Relaxed surfaces of Si3Ti2Ge (Pmma)

Miller indices refer to the conventional cell with roughly a = 3.6 Å, b = 3.5 Å, c = 14.0 Å. A slab's termination, or an adsorbate's site, needn't be the most stable one. Unless it was free, the lattice is the bulk crystal's, which may come from another functional.

A (001) slab (2 Ge, 6 Si and 4 Ti atoms), relaxed in RPBE:
12
Lattice="3.5953 0 0 0 3.6281 0 0 0 26.8204" pbc="T T F"
Ge 1.798 2.721 7.385
Ti 0 0.907 8.02
Si 1.798 0.907 10.001
Si 0 2.721 9.997
Ti 1.798 2.721 12.018
Si 0 0.907 12.602
Si 0 2.721 14.219
Ti 1.798 0.907 14.802
Si 0 0.907 16.823
Si 1.798 2.721 16.82
Ti 0 2.721 18.801
Ge 1.798 0.907 19.436

A (001) slab with H added as an adsorbate (4 Ge, 1 H, 12 Si and 8 Ti atoms), relaxed in RPBE with the first 16 atoms held:
25
Lattice="3.5953 3.6281 0 -3.5953 3.6281 0 0 0 26.8204" pbc="T T F"
Ge -1.798 2.721 6.135
Ge 1.798 2.721 6.135
Ti 0 0.907 6.77
Ti 0 4.535 6.77
Si 0 2.721 8.747
Si 0 6.349 8.747
Si -1.798 4.535 8.751
Si 1.798 4.535 8.751
Ti -1.798 2.721 10.768
Ti 1.798 2.721 10.768
Si 0 0.907 11.352
Si 0 4.535 11.352
Si 0 2.721 12.969
Si 0 6.349 12.969
Ti -1.798 4.535 13.552
Ti 1.798 4.535 13.552
Si 0 0.907 15.596
Si -1.798 2.723 15.594
Si 1.798 2.719 15.594
Si 0 4.535 15.596
Ti 0 2.721 17.565
Ti 0 6.349 17.565
Ge 1.798 4.535 18.197
Ge -1.798 4.535 18.67
H -1.798 4.535 20.245

A (001) slab with H added as an adsorbate (4 Ge, 1 H, 12 Si and 8 Ti atoms), relaxed in RPBE with the first 16 atoms held:
25
Lattice="3.5953 3.6281 0 -3.5953 3.6281 0 0 0 26.8204" pbc="T T F"
Ge -1.798 2.721 6.135
Ge 1.798 2.721 6.135
Ti 0 0.907 6.77
Ti 0 4.535 6.77
Si 0 2.721 8.747
Si 0 6.349 8.747
Si -1.798 4.535 8.751
Si 1.798 4.535 8.751
Ti -1.798 2.721 10.768
Ti 1.798 2.721 10.768
Si 0 0.907 11.352
Si 0 4.535 11.352
Si 0 2.721 12.969
Si 0 6.349 12.969
Ti -1.798 4.535 13.552
Ti 1.798 4.535 13.552
Si 0.004 0.909 15.584
Si -1.797 2.719 15.588
Si 1.795 2.719 15.58
Si 0.002 4.537 15.591
Ti 0.028 6.325 17.518
Ti 0.047 2.67 17.641
Ge 1.824 4.505 18.123
Ge -1.809 4.55 18.315
H 0.718 1.978 19.315

A (001) slab with H added as an adsorbate (4 Ge, 1 H, 12 Si and 8 Ti atoms), relaxed in RPBE with the first 16 atoms held:
25
Lattice="3.5953 3.6281 0 -3.5953 3.6281 0 0 0 26.8204" pbc="T T F"
Ge -1.798 2.721 6.135
Ge 1.798 2.721 6.135
Ti 0 0.907 6.77
Ti 0 4.535 6.77
Si 0 2.721 8.747
Si 0 6.349 8.747
Si -1.798 4.535 8.751
Si 1.798 4.535 8.751
Ti -1.798 2.721 10.768
Ti 1.798 2.721 10.768
Si 0 0.907 11.352
Si 0 4.535 11.352
Si 0 2.721 12.969
Si 0 6.349 12.969
Ti -1.798 4.535 13.552
Ti 1.798 4.535 13.552
Si 0 0.904 15.586
Si -1.801 2.721 15.584
Si 1.801 2.721 15.584
Si 0 4.538 15.586
Ti 0 6.349 17.534
Ti 0 2.721 17.634
Ge -1.798 4.535 18.158
Ge 1.798 4.535 18.158
H 0 2.721 19.422

A (001) slab (4 Ge, 12 Si and 8 Ti atoms), relaxed in RPBE with the first 16 atoms held:
24
Lattice="3.5953 3.6281 0 -3.5953 3.6281 0 0 0 26.8204" pbc="T T F"
Ge -1.798 2.721 6.135
Ge 1.798 2.721 6.135
Ti 0 0.907 6.77
Ti 0 4.535 6.77
Si 0 2.721 8.747
Si 0 6.349 8.747
Si -1.798 4.535 8.751
Si 1.798 4.535 8.751
Ti -1.798 2.721 10.768
Ti 1.798 2.721 10.768
Si 0 0.907 11.352
Si 0 4.535 11.352
Si 0 2.721 12.969
Si 0 6.349 12.969
Ti -1.798 4.535 13.552
Ti 1.798 4.535 13.552
Si 0 0.907 15.572
Si -1.798 2.72 15.57
Si 1.798 2.722 15.57
Si 0 4.535 15.572
Ti 0 2.721 17.553
Ti 0 6.349 17.553
Ge -1.798 4.535 18.167
Ge 1.798 4.535 18.168

A (001) slab with CO added as an adsorbate (1 C, 4 Ge, 1 O, 12 Si and 8 Ti atoms), relaxed in RPBE with the first 16 atoms held:
26
Lattice="3.5953 3.6281 0 -3.5953 3.6281 0 0 0 26.8204" pbc="T T F"
Ge -1.798 2.721 6.135
Ge 1.798 2.721 6.135
Ti 0 0.907 6.77
Ti 0 4.535 6.77
Si 0 2.721 8.747
Si 0 6.349 8.747
Si -1.798 4.535 8.751
Si 1.798 4.535 8.751
Ti -1.798 2.721 10.768
Ti 1.798 2.721 10.768
Si 0 0.907 11.352
Si 0 4.535 11.352
Si 0 2.721 12.969
Si 0 6.349 12.969
Ti -1.798 4.535 13.552
Ti 1.798 4.535 13.552
Si 0 0.903 15.562
Si -1.8 2.721 15.561
Si 1.8 2.721 15.561
Si 0 4.539 15.562
Ti 0 6.349 17.499
Ti -0.001 2.721 17.661
Ge -1.798 4.535 18.112
Ge 1.797 4.535 18.112
C -0.003 2.721 19.76
O -0.004 2.721 20.922
